Relaxed structures: R-3c Al2O3(01-12) on P212121 ZnO2H2(001)

1 cell of Al2O3(01-12) on 1 of ZnO2H2(001), with [2-1-10] along [100]; the film is strained by +0.3% and −1.1% in the plane and +0.5% along its normal. The learned potential PET-MAD placed the film on the substrate, for up to three pairs of terminations. DFT then relaxed up to 6 Å on each side of the interface, with the rest of the substrate held and the rest of the film rigid, and the same atoms of each slab alone.

The slab of P212121 ZnO2H2(001) alone (20 H, 20 O and 10 Zn atoms), relaxed in r2SCAN+rVV10:
50
Lattice="4.7653 0 0 0 5.0583 0 0 0 33.6" pbc="T T F"
O 4.114 2.112 6.793
H 0.257 2.001 7.114
H 3.628 3.343 7.475
Zn 3.127 0.792 7.599
O 3.249 4.066 8.113
O 1.611 1.563 8.52
H 1.182 0.875 9.08
H 4.588 4.262 9.11
Zn 2.025 3.237 9.404
O 0.54 4.454 9.767
O 2.92 3.112 11.14
Zn 4.422 4.324 11.503
H 3.553 1.645 11.729
H 2.203 3.228 11.819
O 3.903 0.943 12.332
O 0.863 3.472 12.801
H 2.562 0.699 13.314
H 1.215 4.183 13.399
Zn 0.344 1.797 13.63
O 1.839 0.576 13.988
O 4.222 1.953 15.366
Zn 2.727 0.732 15.723
H 0.179 1.83 16.039
H 3.598 3.404 15.954
O 3.245 4.115 16.552
O 1.52 1.586 17.021
H 4.586 4.359 17.535
H 1.167 0.875 17.619
Zn 2.039 3.261 17.851
O 0.543 4.482 18.208
O 2.926 3.106 19.586
Zn 4.421 4.326 19.943
H 3.55 1.654 20.174
H 2.203 3.228 20.259
O 3.903 0.943 20.772
O 0.863 3.472 21.242
H 2.543 0.715 21.786
H 1.205 4.174 21.847
Zn 0.327 1.8 22.076
O 1.829 0.595 22.462
O 4.212 1.958 23.812
Zn 2.728 0.742 24.194
H 0.164 1.773 24.469
H 3.58 3.438 24.512
O 3.158 4.127 25.075
O 1.498 1.577 25.475
Zn 1.639 3.362 25.991
H 1.129 0.854 26.118
H 4.511 4.562 26.491
O 0.655 4.68 26.807

The strained slab of R-3c Al2O3(01-12) alone (20 Al and 30 O atoms), relaxed in r2SCAN+rVV10:
50
Lattice="4.7653 0 0 0 5.0583 0 0 0 30.24" pbc="T T F"
O 3.828 1.981 7.116
O 2.972 4.51 7.116
Al 2.342 1.108 7.521
Al 4.458 3.637 7.521
O 0.759 0.028 8.039
O 1.276 2.557 8.038
Al 4.605 1.451 8.81
Al 2.195 3.98 8.81
O 2.941 0.722 9.258
O 3.859 3.252 9.258
O 0.56 1.53 10.534
O 1.474 4.059 10.535
Al 2.207 0.773 10.925
Al 4.592 3.302 10.925
O 3.135 2.195 11.642
O 3.665 4.724 11.642
Al 4.591 1.088 12.341
Al 2.208 3.618 12.34
O 1.481 0.334 12.694
O 0.553 2.862 12.694
O 3.864 1.173 14.045
O 2.936 3.703 14.045
Al 2.209 0.418 14.398
Al 4.59 2.947 14.398
O 1.283 1.844 15.114
O 0.752 4.373 15.113
Al 4.591 0.74 15.829
Al 2.208 3.269 15.829
O 3.864 2.515 16.182
O 2.936 5.043 16.182
O 0.553 0.825 17.533
O 1.481 3.353 17.534
Al 2.207 0.07 17.886
Al 4.591 2.599 17.887
O 3.135 1.495 18.601
O 3.665 4.024 18.602
Al 4.591 0.39 19.314
Al 2.208 2.919 19.314
O 0.561 2.161 19.697
O 1.474 4.69 19.696
O 3.858 0.442 20.979
O 2.941 2.97 20.978
Al 4.607 2.243 21.425
Al 2.193 4.771 21.425
O 1.276 1.132 22.204
O 0.759 3.662 22.204
Al 4.457 0.054 22.714
Al 2.343 2.582 22.715
O 3.828 1.706 23.123
O 2.973 4.235 23.123
